Relaxed structures: Fm-3m ScSb(100) on Pm-3m BaSnO3(100)

5 cells of ScSb(100) on 5 of BaSnO3(100), with [03-1] along [012]; the film is strained by −0.7% and −0.7% in the plane and +0.4% along its normal. The learned potential PET-MAD placed the film on the substrate, for up to three pairs of terminations. DFT then relaxed up to 6 Å on each side of the interface, with the rest of the substrate held and the rest of the film rigid, and the same atoms of each slab alone.

The interface (25 Ba, 75 O, 20 Sb, 20 Sc and 25 Sn atoms), relaxed in r2SCAN+rVV10:
165
Lattice="4.1233 8.2465 0 -8.2465 4.1233 0 0 0 44.8" pbc="T T F"
O -2.065 2.06 7.196
O -6.188 6.183 7.196
O -2.065 6.183 7.196
O 2.059 6.183 7.196
O -2.065 10.307 7.196
Ba -8.245 4.122 7.32
Ba -4.122 4.122 7.32
Ba 0.001 4.122 7.32
Ba -4.122 8.245 7.32
Ba 0.001 8.245 7.32
Sn -2.063 2.059 9.235
Sn -6.186 6.183 9.235
Sn -2.063 6.183 9.235
Sn 2.061 6.183 9.235
Sn -2.063 10.306 9.235
O 0 2.06 9.256
O -6.184 4.122 9.256
O -2.061 4.122 9.256
O -4.123 6.183 9.256
O 0 6.183 9.256
O -6.184 8.245 9.256
O -2.061 8.245 9.256
O 2.062 8.245 9.256
O -4.123 10.307 9.256
O 0 10.307 9.256
O -2.063 2.062 11.305
Ba -4.126 4.12 11.334
Ba -0.003 4.12 11.334
O -6.186 6.185 11.305
O -2.063 6.185 11.305
O 2.061 6.185 11.305
Ba -4.126 8.244 11.334
Ba -0.002 8.244 11.334
Ba 4.121 8.244 11.334
O -2.063 10.309 11.305
O -4.123 2.062 13.369
Sn -2.062 2.062 13.369
O 0 2.062 13.369
O -6.185 4.123 13.369
O -2.062 4.123 13.369
O 2.062 4.123 13.369
Sn -6.185 6.185 13.369
O -4.123 6.185 13.369
Sn -2.062 6.185 13.369
O 0 6.185 13.369
Sn 2.062 6.185 13.369
O -2.062 8.247 13.369
O 2.062 8.246 13.369
O -4.123 10.308 13.369
Sn -2.062 10.308 13.369
Ba 0 0 15.43
O -2.062 2.062 15.43
Ba -4.123 4.123 15.43
Ba 0 4.123 15.43
O -6.185 6.185 15.43
O -2.062 6.185 15.43
O 2.062 6.185 15.43
Ba -4.123 8.246 15.43
Ba 0 8.246 15.43
O -2.062 10.308 15.43
O -4.123 2.062 17.492
Sn -2.062 2.062 17.492
O 0 2.062 17.492
O -6.185 4.123 17.492
O -2.062 4.123 17.492
O 2.062 4.123 17.492
Sn -6.185 6.185 17.492
O -4.123 6.185 17.492
Sn -2.062 6.185 17.492
O 0 6.185 17.492
Sn 2.062 6.185 17.492
O -2.062 8.247 17.492
O 2.062 8.246 17.492
O -4.123 10.308 17.492
Sn -2.062 10.308 17.492
Ba 0 0 19.553
O -2.062 2.062 19.553
Ba -4.123 4.123 19.553
Ba 0 4.123 19.553
O -6.185 6.185 19.553
O -2.062 6.185 19.553
O 2.062 6.185 19.553
Ba -4.123 8.246 19.553
Ba 0 8.246 19.553
O -2.062 10.308 19.553
O 0.016 2.051 21.506
Sn -2.041 2.062 21.609
Sn -6.194 6.186 21.608
O -4.131 6.208 21.59
Sn -2.079 6.199 21.63
Sn 2.079 6.173 21.624
O -6.165 8.247 21.604
O -2.054 8.245 21.554
O 2.035 8.228 21.618
O -4.117 10.311 21.574
Sn -2.065 10.292 21.618
O -4.115 2.089 21.68
O -6.179 4.103 21.651
O -2.077 4.146 21.654
O -0.007 6.141 21.67
O -1.714 2.057 23.603
Ba 0.051 4.119 23.64
Ba -4.15 4.249 23.604
Ba -0.031 8.178 23.571
O 2.223 6.046 23.71
O -6.175 6.215 23.72
O -2.259 6.384 23.747
Ba -4.182 8.247 23.716
O -2.273 10.141 23.707
Ba -4.107 12.311 23.659
O -4.16 2.12 25.083
O -2.094 4.1 25.286
O 0.022 6.165 25.314
O 2.021 8.317 25.3
Sn -2.263 2.092 25.547
Sn -1.913 10.222 25.721
Sn -1.923 6.034 25.807
Sn 1.986 6.378 25.786
O -6.472 4.018 25.912
Sn -6.201 6.147 25.975
O -4.105 10.418 25.974
O -1.659 8.192 26.224
O -4.03 6.078 26.306
O 1.945 4.435 26.433
O -0.785 2.055 26.824
Sc -3.562 11.517 27.626
Sc -0.998 8.206 28.212
Sc 1.714 4.606 28.403
Sc -3.971 5.763 28.352
Sb -4.482 2.786 28.46
Sc -1.446 2.217 28.61
Sb -1.176 5.23 28.59
Sb 1.907 7.554 28.606
Sb -6.813 5.828 28.883
Sb -3.714 8.678 28.854
Sc -4.569 2.7 31.523
Sb -1.677 2.306 31.62
Sb 1.621 4.776 31.61
Sc -1.27 5.221 31.567
Sb -4.136 5.596 31.586
Sc 2.043 7.641 31.573
Sb -0.83 8.084 31.565
Sb -3.313 11.39 31.581
Sc -7.024 6.026 31.696
Sc -3.718 8.501 31.669
Sb -4.559 2.729 34.511
Sb -1.26 5.203 34.511
Sb -7.033 6.028 34.511
Sb 2.039 7.677 34.511
Sb -3.734 8.502 34.511
Sc -1.672 2.316 34.605
Sc 1.627 4.79 34.605
Sc -4.146 5.614 34.605
Sc -0.847 8.088 34.605
Sc -3.321 11.387 34.605
Sc -4.559 2.734 37.344
Sc -1.26 5.208 37.344
Sc -7.033 6.033 37.344
Sc 2.039 7.682 37.344
Sc -3.734 8.507 37.344
Sb -1.671 2.319 37.656
Sb 1.628 4.793 37.656
Sb -4.144 5.618 37.656
Sb -0.846 8.092 37.656
Sb -3.32 11.39 37.656

The strained slab of Fm-3m ScSb(100) alone (20 Sb and 20 Sc atoms), relaxed in r2SCAN+rVV10:
40
Lattice="4.1233 8.2465 0 -8.2465 4.1233 0 0 0 22.4" pbc="T T F"
Sb -4.499 2.701 6.661
Sb -1.201 5.175 6.661
Sb -6.973 6 6.661
Sb 2.098 7.649 6.661
Sb -3.675 8.474 6.661
Sc -1.613 2.289 6.938
Sc 1.685 4.763 6.938
Sc -4.087 5.587 6.938
Sc -0.789 8.061 6.938
Sc -3.263 11.36 6.938
Sc -4.501 2.698 9.666
Sc -1.202 5.172 9.667
Sc -6.975 5.997 9.666
Sc 2.096 7.646 9.666
Sc -3.677 8.47 9.666
Sb -1.615 2.286 9.79
Sb 1.684 4.76 9.79
Sb -4.089 5.584 9.79
Sb -0.79 8.058 9.79
Sb -3.264 11.357 9.79
Sb -4.504 2.693 12.628
Sb -1.205 5.167 12.628
Sb -6.978 5.992 12.628
Sb 2.094 7.641 12.628
Sb -3.679 8.466 12.628
Sc -1.617 2.28 12.722
Sc 1.682 4.754 12.722
Sc -4.091 5.579 12.722
Sc -0.792 8.053 12.722
Sc -3.266 11.351 12.722
Sc -4.504 2.699 15.461
Sc -1.205 5.173 15.461
Sc -6.978 5.997 15.461
Sc 2.094 7.646 15.461
Sc -3.679 8.471 15.461
Sb -1.616 2.284 15.774
Sb 1.683 4.758 15.774
Sb -4.09 5.582 15.774
Sb -0.791 8.056 15.774
Sb -3.265 11.355 15.774

The interface (25 Ba, 75 O, 20 Sb, 20 Sc and 25 Sn atoms), relaxed in r2SCAN+rVV10:
165
Lattice="4.1233 8.2465 0 -8.2465 4.1233 0 0 0 44.8" pbc="T T F"
Sn -2.063 2.06 6.916
O -0.001 2.059 6.898
O -6.182 4.122 6.898
O -2.059 4.122 6.898
Sn -6.187 6.184 6.916
O -4.124 6.182 6.898
Sn -2.063 6.184 6.916
O -0.001 6.182 6.898
Sn 2.06 6.184 6.916
O -6.182 8.245 6.898
O -2.059 8.245 6.898
O 2.064 8.245 6.898
O -4.124 10.306 6.898
Sn -2.063 10.307 6.916
O -0.001 10.306 6.898
O -2.062 2.061 8.942
Ba -4.125 4.12 8.889
Ba -0.002 4.12 8.889
O -6.185 6.184 8.942
O -2.062 6.184 8.942
O 2.062 6.184 8.942
Ba -4.125 8.243 8.889
Ba -0.002 8.243 8.889
Ba 4.122 8.243 8.889
O -2.062 10.307 8.942
O -4.123 2.061 10.998
Sn -2.061 2.06 11.004
O 0.001 2.061 10.998
O -6.183 4.122 10.999
O -2.059 4.122 10.999
Sn -6.184 6.183 11.004
O -4.123 6.184 10.998
Sn -2.061 6.183 11.004
O 0.001 6.184 10.998
Sn 2.062 6.183 11.004
O -6.183 8.245 10.999
O -2.059 8.245 10.999
O 2.064 8.245 10.999
O -4.122 10.308 10.998
Sn -2.061 10.306 11.004
Ba 0 0 13.059
O -2.062 2.062 13.059
Ba -4.123 4.123 13.059
Ba 0 4.123 13.059
O -6.185 6.185 13.059
O -2.062 6.185 13.059
O 2.062 6.185 13.059
Ba -4.123 8.246 13.059
Ba 0 8.246 13.059
O -2.062 10.308 13.059
O -4.123 2.062 15.121
Sn -2.062 2.062 15.121
O 0 2.062 15.121
O -6.185 4.123 15.121
O -2.062 4.123 15.121
O 2.062 4.123 15.121
Sn -6.185 6.185 15.121
O -4.123 6.185 15.121
Sn -2.062 6.185 15.121
O 0 6.185 15.121
Sn 2.062 6.185 15.121
O -2.062 8.247 15.121
O 2.062 8.246 15.121
O -4.123 10.308 15.121
Sn -2.062 10.308 15.121
Ba 0 0 17.182
O -2.062 2.062 17.182
Ba -4.123 4.123 17.182
Ba 0 4.123 17.182
O -6.185 6.185 17.182
O -2.062 6.185 17.182
O 2.062 6.185 17.182
Ba -4.123 8.246 17.182
Ba 0 8.246 17.182
O -2.062 10.308 17.182
O -4.123 2.062 19.244
Sn -2.062 2.062 19.244
O 0 2.062 19.244
O -6.185 4.123 19.244
O -2.062 4.123 19.244
O 2.062 4.123 19.244
Sn -6.185 6.185 19.244
O -4.123 6.185 19.244
Sn -2.062 6.185 19.244
O 0 6.185 19.244
Sn 2.062 6.185 19.244
O -2.062 8.247 19.244
O 2.062 8.246 19.244
O -4.123 10.308 19.244
Sn -2.062 10.308 19.244
Ba -0.001 0.002 21.284
O -2.16 2.061 21.323
Ba -0.002 4.128 21.302
Ba -4.117 4.165 21.279
O -6.217 6.105 21.308
O -2.062 6.185 21.323
O 2.095 6.265 21.306
Ba -4.123 8.24 21.3
Ba -0.003 8.205 21.278
O -1.962 10.31 21.319
O 2.062 4.123 23.188
O -4.103 6.191 23.27
O -0.02 6.177 23.268
O -0.046 2.035 23.357
Sn -2.088 2.054 23.363
Sn -6.175 6.199 23.361
Sn -2.061 6.186 23.407
Sn 2.052 6.171 23.359
O -4.076 10.337 23.355
Sn -2.034 10.316 23.351
O -6.117 4.075 23.468
O -2.091 4.053 23.493
O -2.033 8.318 23.491
O 1.993 8.293 23.462
O -4.125 2.063 23.819
O 2 6.108 25.332
O -6.125 6.263 25.335
Ba 0.001 -0.001 25.353
Ba 0.051 4.104 25.41
O -2.06 6.186 25.391
Ba -4.174 8.271 25.412
Ba -4.151 4.324 25.539
Ba 0.036 8.049 25.535
O -1.603 1.943 26.16
O -2.571 10.421 26.197
Sc -1.403 1.774 28.071
Sc -2.773 10.591 28.1
Sb -6.619 5.378 28.588
Sb 2.437 6.988 28.585
Sb -0.885 4.59 28.803
Sb -3.299 7.768 28.811
Sb -0.023 10.302 28.785
Sc 2.032 4.121 29.099
Sc -3.793 4.954 29.185
Sc -0.391 7.404 29.181
Sc -6.692 5.321 31.709
Sc 2.508 7.04 31.709
Sb -1.275 1.638 31.763
Sc -0.864 4.48 31.785
Sc -3.319 7.878 31.786
Sc -0.029 10.302 31.775
Sb -2.908 10.72 31.761
Sb 2.032 4.118 31.896
Sb -3.762 4.954 31.943
Sb -0.421 7.404 31.942
Sb -0.855 4.53 34.716
Sb -6.627 5.354 34.716
Sb 2.444 7.004 34.716
Sb -3.329 7.828 34.716
Sb -0.03 10.302 34.716
Sc -1.266 1.643 34.809
Sc 2.032 4.117 34.809
Sc -3.74 4.941 34.809
Sc -0.442 7.415 34.809
Sc -2.916 10.714 34.809
Sc -0.855 4.535 37.549
Sc -6.627 5.36 37.549
Sc 2.444 7.009 37.549
Sc -3.329 7.834 37.549
Sc -0.03 10.308 37.549
Sb -1.265 1.646 37.861
Sb 2.034 4.12 37.861
Sb -3.739 4.945 37.861
Sb -0.44 7.419 37.861
Sb -2.914 10.717 37.861
